Relaxed surfaces of TiP (P63/mmc)

Miller indices refer to the conventional cell with roughly a = 3.5 Å, c = 11.7 Å. A slab's termination, or an adsorbate's site, needn't be the most stable one. Unless it was free, the lattice is the bulk crystal's, which may come from another functional.

A (10-10) slab (16 P and 16 Ti atoms), relaxed in r2SCAN:
32
Lattice="3.498 0 0 0 11.6772 0 0 0 27.8272" pbc="T T F"
P 1.749 2.919 7.484
Ti 0 1.471 8.524
Ti 0 4.368 8.524
P 1.749 5.92 9.263
P 1.749 11.596 9.263
P 0 2.919 10.467
Ti 0 7.107 10.474
Ti 0 10.409 10.474
P 1.749 8.758 11.3
Ti 1.749 1.346 11.407
Ti 1.749 4.493 11.407
P 0 0.02 12.429
P 0 5.819 12.429
P 1.749 2.919 13.42
Ti 1.749 7.213 13.387
Ti 1.749 10.302 13.387
Ti 0 1.375 14.44
Ti 0 4.464 14.44
P 0 8.758 14.407
P 1.749 5.858 15.398
P 1.749 11.657 15.398
Ti 0 7.185 16.42
Ti 0 10.331 16.42
P 0 2.919 16.527
Ti 1.749 1.268 17.353
Ti 1.749 4.571 17.353
P 1.749 8.758 17.36
P 0 0.081 18.564
P 0 5.757 18.564
Ti 1.749 7.309 19.303
Ti 1.749 10.206 19.303
P 0 8.758 20.344

A (10-11) slab (16 P and 16 Ti atoms), relaxed in r2SCAN with the first 13 atoms held:
32
Lattice="3.498 0 0 1.749 12.0637 0 0 0 27.504" pbc="T T F"
P 3.498 4.13 11.601
P 1.749 1.051 11.846
Ti 1.749 11.352 12.432
Ti 1.749 5.194 12.921
P 3.498 9.782 13.068
Ti 3.498 2.306 13.215
Ti 1.749 8.211 13.703
P 3.498 6.449 14.289
P 1.749 3.369 14.534
P 3.498 0.29 14.778
Ti 3.498 10.592 15.364
Ti 3.498 4.433 15.853
P 1.749 9.021 16
Ti 3.498 3.784 7.878
P 1.749 5.161 8.56
P 3.498 1.67 8.849
Ti 1.749 0.026 9.7
P 1.749 10.44 9.992
Ti 3.498 5.903 10.088
Ti 1.749 3.043 10.16
Ti 3.498 9.001 10.875
P 1.749 7.229 11.318
Ti 1.749 1.552 16.181
Ti 3.498 7.468 16.62
P 1.749 5.728 17.153
P 3.498 2.519 17.585
P 3.498 11.571 17.677
Ti 1.749 9.875 18.172
Ti 1.749 3.855 18.672
P 3.498 8.357 19.059
Ti 1.749 6.657 19.394
P 3.498 4.996 20.041

A (10-12) slab (16 P and 16 Ti atoms), relaxed in r2SCAN:
32
Lattice="3.498 0 0 0 13.1554 0 0 0 25.8129" pbc="T T F"
Ti 0 2.78 7.763
P 0 0.545 8.371
P 0 10.249 8.742
P 1.749 3.942 8.769
Ti 1.749 11.918 8.846
P 0 6.849 9.344
Ti 1.749 8.607 9.293
Ti 1.749 1.609 9.952
Ti 0 4.53 10.361
P 1.749 12.474 11.165
Ti 0 10.659 11.317
P 0 2.348 11.526
P 1.749 8.977 11.613
Ti 0 7.27 11.783
P 1.749 5.435 11.983
Ti 0 0.252 12.796
Ti 1.749 3.137 13.017
P 0 11.109 13.83
Ti 1.749 9.274 14.03
P 0 7.568 14.2
P 1.749 1.042 14.287
Ti 1.749 5.886 14.496
P 0 4.07 14.648
Ti 1.749 12.015 15.452
Ti 0 1.78 15.861
Ti 0 7.938 16.519
P 1.749 9.696 16.469
Ti 0 4.626 16.967
P 0 12.602 17.044
P 1.749 6.296 17.071
P 1.749 2.844 17.442
Ti 1.749 0.609 18.05
